Relaxed structures: P63/mmc GaSe(0001) on P312 SrGeTeO6(0001)

7 cells of GaSe(0001) on 4 of SrGeTeO6(0001), with [5-4-10] along [11-20]; the film is strained by +1.9% and +1.9% in the plane and −0.8% along its normal. The learned potential PET-MAD placed the film on the substrate, for up to three pairs of terminations. DFT then relaxed up to 6 Å on each side of the interface, with the rest of the substrate held and the rest of the film rigid, and the same atoms of each slab alone.

The interface (42 Ga, 16 Ge, 96 O, 42 Se, 16 Sr and 16 Te atoms), relaxed in r2SCAN+rVV10:
228
Lattice="-10.1345 0 0 5.0672 -8.7767 0 0 0 57.6" pbc="T T F"
Sr -7.543 -4.412 6.837
Sr -10.077 -0.023 6.837
O -4.137 -7.067 8.035
O 1.003 -7.052 8.005
O -6.584 -6.139 7.992
O -1.534 -6.019 8.045
O -4.594 -4.415 7.962
O -6.67 -2.678 8.035
O -1.53 -2.663 8.005
O -9.118 -1.751 7.992
O -4.068 -1.63 8.045
O -7.127 -0.027 7.962
O 0.648 -4.414 8.066
O -1.886 -0.025 8.066
Te -2.498 -7.294 9.076
Te 2.508 -7.335 9.149
Ge -0.008 -5.891 9.089
Ge -5.048 -5.812 9.128
Te -5.031 -2.906 9.076
Te -0.026 -2.947 9.149
Ge -2.541 -1.503 9.089
Ge -7.582 -1.424 9.128
O -3.168 -8.772 10.179
O -6.009 -7.082 10.186
O -0.917 -7.146 10.191
O -3.498 -6.027 10.173
O 1.558 -6.034 10.211
O -5.701 -4.383 10.179
O -0.601 -4.44 10.207
O -3.451 -2.758 10.191
O -8.542 -2.694 10.186
O -6.032 -1.639 10.173
O -0.976 -1.645 10.211
O -3.134 -0.051 10.207
Sr -5.065 -8.768 11.827
Sr -7.599 -4.38 11.827
Sr -2.533 -4.398 11.825
Sr -5.067 -0.01 11.825
O -4.114 -7.1 13.449
O 0.953 -7.1 13.449
O -6.625 -6.052 13.449
O -1.558 -6.052 13.449
O -4.462 -4.401 13.449
O 0.605 -4.401 13.449
O -6.648 -2.712 13.449
O -1.58 -2.712 13.449
O -9.159 -1.664 13.449
O -4.092 -1.664 13.449
O -6.996 -0.013 13.449
O -1.929 -0.013 13.449
Te -2.534 -7.314 14.524
Te 2.534 -7.314 14.524
Ge -5.067 -5.851 14.524
Ge 0 -5.851 14.524
Te -5.067 -2.926 14.524
Te 0 -2.926 14.524
Ge -7.601 -1.463 14.524
Ge -2.534 -1.463 14.524
O -6.02 -7.1 15.599
O -0.953 -7.1 15.599
O -3.509 -6.052 15.599
O 1.558 -6.052 15.599
O -5.672 -4.401 15.599
O -0.605 -4.401 15.599
O -8.554 -2.712 15.599
O -3.487 -2.712 15.599
O -6.043 -1.664 15.599
O -0.976 -1.664 15.599
O -8.206 -0.013 15.599
O -3.139 -0.013 15.599
Sr -2.534 -4.388 17.223
Sr 2.534 -4.388 17.223
Sr -5.067 0 17.223
Sr 0 0 17.223
O -4.114 -7.1 18.846
O 0.953 -7.1 18.846
O -6.625 -6.052 18.846
O -1.558 -6.052 18.846
O -4.462 -4.401 18.846
O 0.605 -4.401 18.846
O -6.648 -2.712 18.846
O -1.58 -2.712 18.846
O -9.159 -1.664 18.846
O -4.092 -1.664 18.846
O -6.996 -0.013 18.846
O -1.929 -0.013 18.846
Te -2.534 -7.314 19.921
Te 2.534 -7.314 19.921
Ge -5.067 -5.851 19.921
Ge 0 -5.851 19.921
Te -5.067 -2.926 19.921
Te 0 -2.926 19.921
Ge -7.601 -1.463 19.921
Ge -2.534 -1.463 19.921
O -6.02 -7.1 20.996
O -0.953 -7.1 20.996
O -3.509 -6.052 20.996
O 1.558 -6.052 20.996
O -5.672 -4.401 20.996
O -0.605 -4.401 20.996
O -8.554 -2.712 20.996
O -3.487 -2.712 20.996
O -6.043 -1.664 20.996
O -0.976 -1.664 20.996
O -8.206 -0.013 20.996
O -3.139 -0.013 20.996
Sr 0.001 -8.77 22.62
Sr 5.061 -8.768 22.623
Sr -2.518 -4.404 22.62
Sr 2.514 -4.4 22.619
O -6.701 -2.722 24.241
O -7.002 -0.052 24.245
O -4.122 -7.086 24.252
O 0.988 -7.128 24.266
O -1.528 -6.089 24.252
O -6.614 -6.012 24.265
O -4.434 -4.401 24.253
O 0.599 -4.402 24.268
O -1.614 -2.752 24.296
O -4.109 -1.649 24.271
O 0.914 -1.632 24.281
O -1.901 -0.017 24.288
Te -2.546 -7.347 25.309
Ge 0.05 -5.872 25.317
Te -5.124 -2.945 25.295
Ge -2.516 -1.453 25.329
Te 2.589 -7.282 25.377
Ge -5.073 -5.85 25.368
Te 0.001 -2.93 25.385
Ge -7.676 -1.474 25.362
O -5.97 -7.095 26.419
O -0.973 -7.073 26.426
O -3.471 -6.036 26.386
O -0.589 -4.468 26.413
O 1.572 -2.723 26.422
O -6.108 -1.7 26.39
O -8.149 -0.005 26.448
O -3.083 -0.018 26.43
O 1.521 -6.122 26.463
O -5.575 -4.396 26.454
O -3.608 -2.562 26.466
O -1.084 -1.811 26.512
Sr -2.557 -4.264 27.574
Sr -5.066 -0.049 27.569
Se 3.878 -8.471 29.975
Se -6.973 -4.719 29.957
Se -7.688 -0.951 30.03
Se -0.466 -3.441 30.099
Se 0.253 -7.175 30.25
Se -3.371 -5.972 30.181
Se -4.091 -2.183 30.155
Ga -4.123 -8.126 31.18
Ga 2.529 -6.779 31.186
Ga -4.893 -4.3 31.215
Ga 1.769 -3.067 31.157
Ga -1.878 -1.722 31.21
Ga -1.215 -5.473 31.289
Ga -5.594 -0.524 31.287
Ga -4.091 -8.057 33.634
Ga 2.446 -6.791 33.633
Ga 1.71 -3.038 33.621
Ga -1.911 -1.771 33.647
Ga -1.193 -5.534 33.694
Ga -4.822 -4.285 33.653
Ga -5.541 -0.531 33.696
Se 3.876 -8.466 34.778
Se 0.257 -7.213 34.778
Se -3.363 -5.959 34.778
Se -6.982 -4.705 34.778
Se -0.467 -3.451 34.778
Se -4.087 -2.197 34.778
Se -7.706 -0.943 34.778
Se -4.082 -8.047 38.027
Se 2.433 -6.793 38.027
Se -1.186 -5.539 38.027
Se -4.806 -4.285 38.027
Se 1.709 -3.031 38.027
Se -1.91 -1.778 38.027
Se -5.53 -0.524 38.027
Ga 3.881 -8.464 39.156
Ga 0.262 -7.21 39.156
Ga -3.358 -5.956 39.156
Ga -6.977 -4.703 39.156
Ga -0.462 -3.449 39.156
Ga -4.082 -2.195 39.156
Ga -7.701 -0.941 39.156
Ga 3.879 -8.465 41.594
Ga 0.26 -7.211 41.594
Ga -3.36 -5.957 41.594
Ga -6.979 -4.703 41.594
Ga -0.464 -3.45 41.594
Ga -4.084 -2.196 41.594
Ga -7.703 -0.942 41.594
Se -4.083 -8.047 42.724
Se 2.432 -6.793 42.724
Se -1.187 -5.54 42.724
Se -4.807 -4.286 42.724
Se 1.708 -3.032 42.724
Se -1.911 -1.778 42.724
Se -5.531 -0.524 42.724
Se 3.879 -8.467 45.974
Se 0.26 -7.213 45.974
Se -3.36 -5.96 45.974
Se -6.979 -4.706 45.974
Se -0.464 -3.452 45.974
Se -4.084 -2.198 45.974
Se -7.703 -0.944 45.974
Ga -4.084 -8.049 47.103
Ga 2.431 -6.795 47.103
Ga -1.189 -5.542 47.103
Ga -4.808 -4.288 47.103
Ga 1.707 -3.034 47.103
Ga -1.913 -1.78 47.103
Ga -5.532 -0.526 47.103
Ga -4.084 -8.052 49.546
Ga 2.431 -6.798 49.546
Ga -1.189 -5.544 49.546
Ga -4.808 -4.29 49.546
Ga 1.707 -3.036 49.546
Ga -1.913 -1.783 49.546
Ga -5.532 -0.529 49.546
Se 3.88 -8.469 50.676
Se 0.261 -7.215 50.676
Se -3.359 -5.962 50.676
Se -6.978 -4.708 50.676
Se -0.463 -3.454 50.676
Se -4.083 -2.2 50.676
Se -7.702 -0.946 50.676

The strained slab of P63/mmc GaSe(0001) alone (42 Ga and 42 Se atoms), relaxed in r2SCAN+rVV10:
84
Lattice="-10.1345 0 0 5.0672 -8.7767 0 0 0 34.56" pbc="T T F"
Se 3.868 -8.486 6.98
Se 0.248 -7.232 6.98
Se -3.371 -5.979 6.98
Se -6.991 -4.725 6.98
Se -0.476 -3.471 6.98
Se -4.095 -2.217 6.98
Se -7.715 -0.963 6.98
Ga -4.097 -8.069 8.111
Ga 2.419 -6.815 8.111
Ga -1.201 -5.561 8.111
Ga -4.821 -4.307 8.111
Ga 1.695 -3.053 8.111
Ga -1.925 -1.799 8.111
Ga -5.544 -0.546 8.111
Ga -4.095 -8.065 10.554
Ga 2.42 -6.811 10.554
Ga -1.2 -5.557 10.554
Ga -4.819 -4.303 10.554
Ga 1.696 -3.049 10.554
Ga -1.924 -1.796 10.554
Ga -5.543 -0.542 10.554
Se 3.868 -8.482 11.682
Se 0.248 -7.228 11.682
Se -3.371 -5.975 11.682
Se -6.991 -4.721 11.682
Se -0.476 -3.467 11.682
Se -4.095 -2.213 11.682
Se -7.715 -0.959 11.682
Se -4.091 -8.063 14.931
Se 2.424 -6.809 14.931
Se -1.195 -5.555 14.931
Se -4.814 -4.301 14.931
Se 1.701 -3.047 14.931
Se -1.919 -1.794 14.931
Se -5.538 -0.54 14.931
Ga 3.872 -8.48 16.06
Ga 0.253 -7.226 16.06
Ga -3.366 -5.972 16.06
Ga -6.986 -4.719 16.06
Ga -0.471 -3.465 16.06
Ga -4.09 -2.211 16.06
Ga -7.71 -0.957 16.06
Ga 3.871 -8.481 18.498
Ga 0.251 -7.227 18.498
Ga -3.368 -5.973 18.498
Ga -6.988 -4.719 18.498
Ga -0.473 -3.466 18.498
Ga -4.092 -2.212 18.498
Ga -7.712 -0.958 18.498
Se -4.091 -8.063 19.628
Se 2.424 -6.809 19.628
Se -1.196 -5.556 19.628
Se -4.815 -4.302 19.628
Se 1.7 -3.048 19.628
Se -1.92 -1.794 19.628
Se -5.539 -0.54 19.628
Se 3.87 -8.483 22.878
Se 0.251 -7.229 22.878
Se -3.368 -5.975 22.878
Se -6.988 -4.722 22.878
Se -0.473 -3.468 22.878
Se -4.092 -2.214 22.878
Se -7.712 -0.96 22.878
Ga -4.093 -8.065 24.007
Ga 2.422 -6.811 24.007
Ga -1.198 -5.558 24.007
Ga -4.817 -4.304 24.007
Ga 1.698 -3.05 24.007
Ga -1.921 -1.796 24.007
Ga -5.541 -0.542 24.007
Ga -4.093 -8.068 26.45
Ga 2.422 -6.814 26.45
Ga -1.197 -5.56 26.45
Ga -4.817 -4.306 26.45
Ga 1.698 -3.052 26.45
Ga -1.921 -1.798 26.45
Ga -5.541 -0.545 26.45
Se 3.872 -8.485 27.58
Se 0.252 -7.231 27.58
Se -3.367 -5.978 27.58
Se -6.987 -4.724 27.58
Se -0.472 -3.47 27.58
Se -4.091 -2.216 27.58
Se -7.711 -0.962 27.58
